Relaxed point defects in Zr3Ni6Be2 (Im-3m)

Each is one defect in a periodic cell, named by the atoms that it adds and removes. Nearby atoms may have rearranged, and its site needn't be the most stable one. Unless it was free, the lattice is the bulk crystal's, which may come from another functional.

One Zr vacancy (Be16Ni48Zr23), relaxed in r2SCAN:
87
Lattice="-8.3233 -8.3233 0 -8.3233 0 8.3233 16.6465 16.6465 -16.6465" pbc="T T T"
Be 14.563 14.564 -14.564
Be 10.442 10.457 -14.513
Ni 5.551 8.323 -13.871
Zr 4.158 6.524 -12.477
Ni 6.942 6.946 -12.483
Ni 6.942 9.7 -12.483
Ni 9.699 9.703 -12.488
Zr 10.115 12.485 -12.485
Ni 2.789 8.323 -11.108
Ni 5.52 8.323 -11.097
Ni 8.311 11.094 -11.094
Zr 8.303 8.323 -10.674
Be 10.442 14.513 -10.457
Be 6.181 6.251 -10.395
Be 6.181 10.395 -10.395
Be 10.394 10.404 -10.404
Zr 4.158 4.169 -10.123
Ni 4.089 6.967 -9.68
Ni 4.089 9.68 -9.68
Ni 6.942 12.483 -9.7
Ni 9.699 12.488 -9.703
Ni 2.77 2.77 -8.323
Ni 2.789 5.539 -8.323
Ni 5.52 5.55 -8.323
Zr 0.013 5.968 -8.323
Zr 5.903 8.323 -8.323
Zr 8.303 10.674 -8.323
Ni 2.789 11.108 -8.323
Ni 5.52 11.097 -8.323
Ni 5.551 13.871 -8.323
Ni 4.089 6.967 -6.967
Ni 4.089 9.68 -6.967
Ni 1.375 4.165 -6.943
Ni 6.942 12.483 -6.946
Zr 4.158 4.169 -6.524
Zr 4.158 12.477 -6.524
Be 6.181 6.251 -6.251
Be 6.181 10.395 -6.251
Be 2.071 2.081 -6.242
Be 2.119 6.19 -6.19
Zr -0.02 0 -5.972
Zr 0.013 8.323 -5.968
Ni -0.012 2.77 -5.553
Ni 0.001 5.568 -5.568
Ni 2.789 8.323 -5.539
Ni 5.52 8.323 -5.55
Ni -1.381 -1.377 -4.164
Ni -1.381 1.377 -4.164
Ni 1.375 1.38 -4.159
Zr -1.803 4.162 -4.162
Zr 1.791 4.162 -4.162
Zr 4.158 6.524 -4.169
Ni 1.375 6.943 -4.165
Zr 4.158 10.123 -4.169
Ni -2.772 0 -2.775
Ni 0.001 2.755 -2.755
Ni -0.012 5.553 -2.77
Ni 2.77 8.323 -2.77
Be -2.083 -2.083 -2.083
Be -2.083 2.083 -2.083
Be 2.119 2.134 -2.134
Be 2.071 6.242 -2.081
Ni -4.159 -1.381 -1.381
Ni -4.159 1.381 -1.381
Ni -1.381 4.164 -1.377
Ni 1.375 4.159 -1.38
Zr -8.31 -5.968 0
Ni -5.553 -2.77 0
Zr -5.959 0 0
Zr -2.338 0 0
Ni -2.772 2.775 0
Zr -0.02 5.972 0
Ni -6.948 -4.165 1.38
Ni -4.159 -1.381 1.381
Ni -4.159 1.381 1.381
Ni -1.381 4.164 1.377
Be -6.252 -2.081 2.081
Be -2.083 2.083 2.083
Ni -8.323 -5.568 2.755
Ni -8.336 -2.77 2.77
Ni -5.553 0 2.77
Zr -12.489 -6.524 4.169
Zr -10.126 -4.162 4.162
Ni -6.948 -1.38 4.165
Ni -8.323 -2.755 5.568
Zr -8.31 0 5.968
Zr -12.489 -4.169 6.524

One Ni vacancy (Be16Ni47Zr24), relaxed in r2SCAN:
87
Lattice="-8.3233 -8.3233 0 -8.3233 0 8.3233 16.6465 16.6465 -16.6465" pbc="T T T"
Zr 12.475 12.481 -14.831
Be 14.557 14.567 -14.564
Ni 5.554 8.334 -13.864
Ni 6.989 9.746 -12.517
Ni 9.658 9.746 -12.517
Zr 10.032 12.426 -12.544
Zr 12.47 14.832 -12.486
Ni 2.785 8.322 -11.095
Ni 5.557 8.331 -11.119
Ni 8.323 11.068 -11.025
Zr 8.323 8.327 -10.693
Be 6.239 6.239 -10.407
Be 6.242 10.401 -10.403
Be 10.398 14.564 -10.406
Zr 4.147 4.161 -10.138
Ni 1.395 4.164 -9.71
Ni 4.172 6.939 -9.708
Ni 4.166 9.712 -9.706
Ni 6.928 12.487 -9.71
Zr 0 2.364 -8.3
Ni 2.785 5.552 -8.324
Zr 2.345 8.329 -8.318
Zr 5.979 8.319 -8.327
Ni 5.543 11.102 -8.322
Zr 8.323 14.289 -8.325
Ni 4.175 9.695 -6.952
Ni 1.396 4.167 -6.936
Ni 4.166 6.94 -6.934
Ni 6.927 12.491 -6.936
Be 2.121 10.389 -6.257
Be -2.085 2.085 -6.238
Be 2.085 2.085 -6.238
Be 2.09 6.244 -6.24
Be 6.242 6.244 -6.245
Zr 0 0.024 -5.959
Zr 0 8.316 -5.957
Ni 0 5.544 -5.555
Ni 0 2.781 -5.542
Ni 2.769 8.334 -5.541
Ni 5.543 8.325 -5.544
Zr -4.147 -1.815 -4.162
Ni -1.395 -1.387 -4.159
Ni -1.396 1.387 -4.156
Zr -1.806 4.161 -4.162
Zr 1.806 4.161 -4.162
Ni -1.388 6.927 -4.166
Ni 1.388 6.927 -4.166
Zr 4.152 10.138 -4.166
Ni -2.785 -0.001 -2.771
Ni 0 2.768 -2.779
Ni 0 5.547 -2.776
Ni 2.767 8.331 -2.796
Be -6.242 2.078 -2.08
Be -2.09 2.083 -2.079
Be 2.084 6.239 -2.084
Ni -4.172 -1.384 -1.384
Ni -4.166 1.389 -1.383
Ni -1.388 4.157 -1.396
Ni 1.388 4.157 -1.396
Ni -5.554 -5.541 0.01
Ni -5.557 -2.796 0.008
Ni -2.785 -2.771 -0.001
Zr -8.323 -2.369 0.003
Zr -5.979 -0.004 -0.004
Zr -2.345 0.005 0.005
Zr 0 2.366 -0.007
Ni -5.543 2.779 0.002
Ni -2.769 2.783 0.01
Ni -2.767 5.527 0.008
Ni -9.658 -4.194 1.423
Ni -6.989 -4.194 1.423
Ni -4.166 -1.383 1.389
Ni -4.175 1.372 1.372
Zr -4.152 4.158 1.815
Be -6.242 -2.08 2.078
Be -2.121 2.066 2.066
Ni -8.323 -2.702 2.745
Ni -5.543 0.002 2.779
Zr -10.032 -4.221 4.102
Zr -12.475 -6.508 4.158
Ni -6.928 -1.387 4.164
Ni -6.927 1.387 4.167
Ni -8.323 -2.779 5.545
Zr -8.323 -0.002 5.966
Be -14.557 -6.24 6.244
Be -10.398 -2.082 6.241
Zr -12.47 -4.162 6.508

One Be vacancy (Be15Ni48Zr24), relaxed in r2SCAN:
87
Lattice="-8.3233 -8.3233 0 -8.3233 0 8.3233 16.6465 16.6465 -16.6465" pbc="T T T"
Ni 11.101 11.101 -16.623
Zr 12.496 12.496 -14.857
Be 14.566 14.566 -14.566
Zr 8.312 8.312 -14.274
Ni 8.347 11.101 -13.869
Ni 6.941 6.941 -12.478
Ni 6.94 9.706 -12.486
Ni 9.707 9.707 -12.508
Zr 10.113 12.496 -12.473
Zr 12.482 14.836 -12.487
Ni 5.553 8.322 -11.094
Ni 8.324 11.103 -11.101
Zr 8.344 8.344 -10.692
Be 6.237 6.237 -10.41
Be 6.242 10.404 -10.404
Be 10.402 10.402 -10.41
Be 10.404 14.566 -10.404
Zr 4.159 4.159 -10.134
Ni 4.168 6.941 -9.705
Ni 4.161 9.706 -9.707
Ni 6.932 12.486 -9.714
Ni 9.709 12.486 -9.708
Ni 2.778 2.778 -8.323
Ni 2.776 5.547 -8.324
Ni 5.553 5.553 -8.324
Zr 0.002 5.972 -8.321
Zr 2.372 8.312 -8.335
Zr 5.955 8.344 -8.303
Zr 8.323 10.68 -8.323
Ni 5.545 11.103 -8.323
Ni 1.384 4.161 -6.939
Ni 4.161 6.94 -6.941
Ni 4.138 9.707 -6.94
Ni 6.938 12.486 -6.938
Zr 4.162 4.162 -6.519
Be 2.081 2.081 -6.242
Be 2.083 6.249 -6.241
Be 6.242 6.242 -6.242
Be 6.236 10.402 -6.244
Zr 0 0 -5.966
Ni -2.778 0.001 -5.544
Ni 0 2.778 -5.546
Ni -0.001 5.547 -5.547
Ni 2.778 8.347 -5.545
Ni -1.391 -1.391 -4.161
Ni -1.385 1.385 -4.161
Ni 1.384 1.384 -4.162
Zr -4.15 1.789 -4.15
Zr -1.81 4.159 -4.164
Zr 1.805 4.162 -4.162
Zr 4.141 6.53 -4.182
Ni 1.382 6.94 -4.162
Ni -5.544 0.001 -2.778
Ni -2.78 -0.007 -2.78
Ni -0.001 2.776 -2.777
Ni -0.001 5.553 -2.771
Zr 0.002 0.002 -2.351
Be -6.241 -6.241 -2.074
Be -2.075 -2.075 -2.075
Be -2.081 2.081 -2.081
Be 2.081 6.242 -2.081
Zr -4.182 -4.182 -1.793
Ni -4.161 -1.391 -1.391
Ni -4.161 1.385 -1.385
Ni -1.382 4.168 -1.382
Ni 1.382 4.161 -1.383
Ni -5.544 -2.778 0.001
Ni -2.78 -2.78 -0.007
Zr -8.303 -2.368 0.021
Zr -5.966 0 0
Zr -2.351 0.002 0.002
Zr -0.012 2.372 -0.012
Ni -2.777 2.776 -0.001
Ni -6.94 -4.185 1.384
Ni -4.161 -1.385 1.385
Ni -4.162 1.384 1.384
Ni -1.383 4.161 1.382
Be -10.398 -6.241 2.083
Be -6.244 -2.087 2.079
Ni -8.323 -2.778 2.779
Ni -5.546 0 2.778
Ni -2.777 -0.001 2.776
Zr -10.117 -4.182 4.141
Ni -6.938 -1.385 4.163
Zr -4.162 1.805 4.162
Ni -8.33 -2.78 5.543
Ni -5.547 -0.001 5.547
